Relaxed point defects in Ag2CdSnSeS3 (Cm)

Each is one defect in a periodic cell, named by the atoms that it adds and removes. Nearby atoms may have rearranged, and its site needn't be the most stable one. Unless it was free, the lattice is the bulk crystal's, which may come from another functional.

Co in place of one Ag atom (Ag11Cd6CoS18Se6Sn6, charge +2, atomic moments summing to 1.9 μB), loosely relaxed in r2SCAN+rVV10:
48
Lattice="8.1808 -4.0459 -5.9978 -8.2478 4.0459 -6.0034 8.2143 8.0919 0.0028" pbc="T T T"
S 1.816 2.093 -10.71
S 6.124 6.123 -10.579
Cd 1.995 -0.029 -9.173
Sn 1.901 4.047 -9.141
Cd 6.086 4.026 -9.099
Sn 6.152 8.067 -9.124
S 4.066 0.018 -7.667
S 8.206 4.033 -7.67
S -0.035 4.054 -7.695
S 4.181 8.096 -7.72
Se -4.167 3.99 -7.555
Se 3.907 4.04 -7.587
Se 12.149 4.08 -7.474
Se -0.107 8.09 -7.53
Se 8.127 8.095 -7.541
Se 8.08 -0.074 -7.436
Co 8.184 -2.081 -6.041
Ag 4.055 1.908 -5.991
Ag 12.317 1.871 -5.989
Ag -0.008 2.189 -5.999
Ag 8.208 2.185 -5.992
Ag -0.02 5.914 -5.974
Ag 8.196 5.908 -5.985
Ag 4.11 6.225 -5.999
Ag 4.135 9.91 -5.974
Ag -0.014 10.283 -6.039
Ag 4.104 -1.822 -5.926
Ag -4.141 6.117 -5.946
S 6.306 -2.141 -4.71
S 10.247 1.958 -4.576
S 6.12 2.152 -4.592
S 2.04 9.987 -4.598
S 2.013 1.969 -4.527
S -2.047 2.069 -4.524
S -2.075 5.93 -4.514
S 6.148 6.024 -4.511
S 2.037 6.121 -4.534
S 10.222 6.214 -4.507
Cd 6.154 0.011 -3.199
Sn 6.122 4.058 -3.067
Cd 10.273 4.065 -3.098
Sn 1.997 8.077 -3.081
Sn 2.026 0.052 -3.031
Sn -2.132 3.996 -3.047
Cd 2.082 4.053 -3.038
Cd 6.124 8.091 -3.004
S 4.189 3.997 -1.607
S 0.067 0.181 -1.494

Co in place of one Ag atom (Ag11Cd6CoS18Se6Sn6, charge +4, atomic moments summing to 2 μB), loosely relaxed in r2SCAN+rVV10:
48
Lattice="8.1808 -4.0459 -5.9978 -8.2478 4.0459 -6.0034 8.2143 8.0919 0.0028" pbc="T T T"
S 1.836 2.095 -10.702
S 6.119 6.111 -10.586
Cd 1.989 -0.018 -9.171
Sn 1.902 4.036 -9.159
Sn 6.168 8.084 -9.157
Cd 6.098 4.016 -9.096
S 4.065 0.021 -7.657
S -0.024 4.035 -7.681
S 8.226 4.061 -7.662
S 4.204 8.094 -7.713
Se 3.908 4.041 -7.567
Se -4.164 3.995 -7.536
Se 12.154 4.07 -7.455
Se -0.114 8.07 -7.518
Se 8.121 8.094 -7.524
Se 8.077 -0.065 -7.413
Co 8.186 -2.078 -6.037
Ag 4.034 1.905 -5.995
Ag 12.306 1.853 -5.992
Ag -0.014 2.186 -5.993
Ag 8.206 2.214 -5.99
Ag -0.027 5.9 -5.991
Ag 8.188 5.906 -5.982
Ag -4.126 6.141 -5.973
Ag 4.1 6.237 -6.014
Ag 4.144 9.898 -5.987
Ag -0.012 10.251 -6.02
Ag 4.069 -1.823 -5.947
S 6.283 -2.12 -4.72
S 10.242 1.969 -4.581
S 6.116 2.142 -4.61
S 2.038 6.122 -4.553
S 2.055 10.007 -4.611
S 2.005 1.972 -4.523
S -2.05 2.05 -4.519
S -2.068 5.931 -4.521
S 6.137 6.038 -4.518
S 10.204 6.207 -4.493
Cd 6.16 0.007 -3.2
Sn -2.121 3.993 -3.05
Sn 6.123 4.057 -3.089
Cd 10.279 4.063 -3.087
Sn 2.012 8.087 -3.1
Sn 2.007 0.049 -3.022
Cd 2.064 4.065 -3.037
Cd 6.155 8.084 -2.976
S 4.186 4.002 -1.611
S 0.079 0.159 -1.473

Co in place of one Ag atom (Ag11Cd6CoS18Se6Sn6, atomic moments summing to 1.9 μB), loosely relaxed in r2SCAN+rVV10:
48
Lattice="8.1808 -4.0459 -5.9978 -8.2478 4.0459 -6.0034 8.2143 8.0919 0.0028" pbc="T T T"
S 1.747 2.088 -10.763
S 6.136 6.17 -10.557
Cd 1.976 0.018 -9.218
Sn 1.912 3.987 -9.15
Cd 6.091 4.06 -9.103
Sn 6.127 8.13 -9.12
S 4.053 0.02 -7.703
S 8.215 4.016 -7.671
S -0.016 4.09 -7.672
S 4.159 8.093 -7.707
Se 3.93 4.068 -7.572
Se -4.202 4.015 -7.543
Se 12.187 4.067 -7.482
Se -0.108 8.102 -7.537
Se 8.12 8.08 -7.544
Se 8.063 -0.149 -7.395
Ag -0.008 10.303 -6.052
Co 8.106 -2.207 -6.019
Ag 4.175 -1.815 -5.964
Ag 4.058 1.904 -6.028
Ag 12.318 1.861 -5.972
Ag 8.198 2.121 -6.029
Ag -0.011 2.19 -6.028
Ag 8.233 5.885 -5.986
Ag 4.11 6.234 -5.977
Ag 4.136 9.926 -5.99
Ag -0.019 5.941 -5.948
Ag -4.183 6.154 -5.936
S 6.316 -2.064 -4.649
S 10.234 1.924 -4.559
S 6.118 2.157 -4.577
S 2.042 9.982 -4.576
S 2.022 1.954 -4.529
S -2.05 2.097 -4.513
S -2.096 5.953 -4.507
S 6.17 6.028 -4.51
S 2.041 6.115 -4.497
S 10.285 6.162 -4.544
Sn 2.018 0.011 -3.071
Cd 6.151 0.043 -3.145
Cd 10.273 4.029 -3.119
Sn 6.115 4.063 -3.073
Sn 2.015 8.082 -3.066
Sn -2.1 4.02 -3.026
Cd 2.022 4.017 -3.014
Cd 6.175 8.11 -3.016
S 4.174 4.013 -1.624
S 0.095 0.168 -1.534

Co in place of one Ag atom (Ag11Cd6CoS18Se6Sn6, charge -2, atomic moments summing to 1.9 μB), loosely relaxed in r2SCAN+rVV10:
48
Lattice="8.1808 -4.0459 -5.9978 -8.2478 4.0459 -6.0034 8.2143 8.0919 0.0028" pbc="T T T"
S 1.795 2.031 -10.725
S 6.126 6.196 -10.523
Cd 1.958 -0.015 -9.182
Sn 2.024 3.941 -9.051
Cd 6.072 4.075 -9.119
Sn 6.099 8.199 -9.109
S 4.032 0.004 -7.704
S 8.188 3.995 -7.68
S -0.009 4.073 -7.668
S 4.092 8.044 -7.687
Se -4.062 4.05 -7.562
Se 12.154 4.051 -7.491
Se -0.096 8.111 -7.542
Se 8.121 8.074 -7.52
Se 8.149 -0.151 -7.351
Se 4.063 4.12 -7.433
Co 8.271 -2.19 -6.058
Ag 4.104 9.964 -6.078
Ag 4.184 -1.827 -5.955
Ag 4.038 1.867 -6.024
Ag 8.218 2.119 -6.006
Ag -0.016 2.186 -6.007
Ag -0.054 5.934 -5.981
Ag 8.241 5.876 -6.012
Ag -4.207 6.19 -5.993
Ag -0.041 10.302 -6.043
Ag 12.322 1.868 -5.929
Ag 4.122 6.278 -5.875
S 6.374 -2.055 -4.769
S -2.104 2.093 -4.554
S 6.122 2.157 -4.577
S -2.137 6.013 -4.557
S 10.287 6.147 -4.587
S 2.026 9.977 -4.59
S 2.016 1.944 -4.525
S 10.236 1.879 -4.522
S 6.205 6.004 -4.498
S 1.997 6.136 -4.51
Cd 6.226 -0.017 -3.216
Cd 10.269 4.034 -3.172
Cd 2.011 4.006 -3.06
Sn 6.119 4.045 -3.06
Sn 1.984 8.089 -3.065
Cd 6.097 8.132 -3.067
Sn 1.974 -0.018 -2.981
Sn -2.082 4.048 -3.047
S 4.155 4.07 -1.654
S -0.137 0.169 -1.492

Co in place of one Ag atom (Ag11Cd6CoS18Se6Sn6, charge -1, atomic moments summing to 1.2 μB), loosely relaxed in r2SCAN+rVV10:
48
Lattice="8.1808 -4.0459 -5.9978 -8.2478 4.0459 -6.0034 8.2143 8.0919 0.0028" pbc="T T T"
S 1.802 2.028 -10.705
S 6.132 6.164 -10.56
Cd 1.978 -0.025 -9.179
Sn 1.997 3.978 -9.077
Cd 6.079 4.066 -9.096
Sn 6.135 8.135 -9.146
S 4.037 0.005 -7.687
S 8.207 4.008 -7.666
S -0.022 4.09 -7.668
S 4.152 8.112 -7.748
Se -4.166 4.008 -7.579
Se 4.03 4.124 -7.45
Se 12.161 4.066 -7.483
Se -0.102 8.111 -7.543
Se 8.102 8.08 -7.537
Se 8.122 -0.193 -7.318
Ag -0.014 10.3 -6.053
Co 8.289 -2.23 -6.038
Ag 4.04 1.888 -6.028
Ag 12.305 1.863 -5.959
Ag 8.204 2.108 -6.02
Ag -0.028 2.203 -6.022
Ag -0.044 5.947 -5.964
Ag 8.229 5.879 -5.99
Ag -4.21 6.153 -5.993
Ag 4.131 9.932 -6.011
Ag 4.167 -1.82 -5.94
Ag 4.111 6.314 -5.943
S 6.366 -2.118 -4.736
S 6.115 2.129 -4.577
S -2.142 6.028 -4.562
S 2.032 9.965 -4.587
S 10.234 1.925 -4.536
S 2.006 1.969 -4.521
S -2.078 2.111 -4.529
S 6.174 6.007 -4.504
S 2.02 6.116 -4.505
S 10.26 6.207 -4.535
Cd 6.199 -0.029 -3.201
Cd 10.259 4.046 -3.156
Sn 6.112 4.036 -3.073
Sn 1.994 8.074 -3.067
Cd 6.113 8.127 -3.063
Sn 1.981 0.039 -3.03
Cd 1.996 4.024 -3.007
Sn -2.078 4.075 -3.032
S 4.161 4.04 -1.641
S -0.021 0.152 -1.548

Co in place of one Ag atom (Ag11Cd6CoS18Se6Sn6, charge +1, atomic moments summing to 2.7 μB), relaxed in r2SCAN+rVV10:
48
Lattice="8.1808 -4.0459 -5.9978 -8.2478 4.0459 -6.0034 8.2143 8.0919 0.0028" pbc="T T T"
S 1.815 2.096 -10.695
S 6.134 6.131 -10.572
Cd 1.989 -0.038 -9.175
Cd 6.08 4.035 -9.105
Sn 1.902 4.059 -9.138
Sn 6.151 8.06 -9.118
S 4.066 0.014 -7.675
S 8.2 4.035 -7.675
S -0.037 4.059 -7.703
S 4.174 8.097 -7.729
Se -4.17 3.984 -7.551
Se 3.905 4.039 -7.584
Se 12.151 4.08 -7.468
Se -0.104 8.086 -7.528
Se 8.125 8.097 -7.536
Se 8.073 -0.076 -7.431
Ag -0.014 10.288 -6.064
Co 8.183 -2.079 -6.034
Ag 4.059 1.899 -6.005
Ag 12.331 1.863 -6.002
Ag -0.009 2.201 -6.012
Ag 8.211 2.186 -6.007
Ag -0.011 5.909 -5.971
Ag 8.203 5.905 -5.989
Ag 4.118 6.231 -6.007
Ag 4.13 9.897 -5.978
Ag 4.108 -1.816 -5.927
Ag -4.148 6.116 -5.949
S 6.307 -2.142 -4.696
S 10.253 1.95 -4.574
S 6.119 2.158 -4.583
S 2.036 9.98 -4.587
S 2.015 1.968 -4.519
S -2.047 2.07 -4.516
S -2.078 5.93 -4.508
S 6.153 6.02 -4.497
S 2.044 6.124 -4.52
S 10.229 6.217 -4.497
Cd 6.149 0.02 -3.201
Sn -2.133 3.993 -3.051
Sn 6.122 4.053 -3.063
Cd 10.268 4.054 -3.109
Sn 1.997 8.08 -3.074
Sn 2.027 0.06 -3.032
Cd 2.079 4.048 -3.04
Cd 6.12 8.096 -3.007
S 4.185 3.992 -1.61
S 0.067 0.19 -1.498
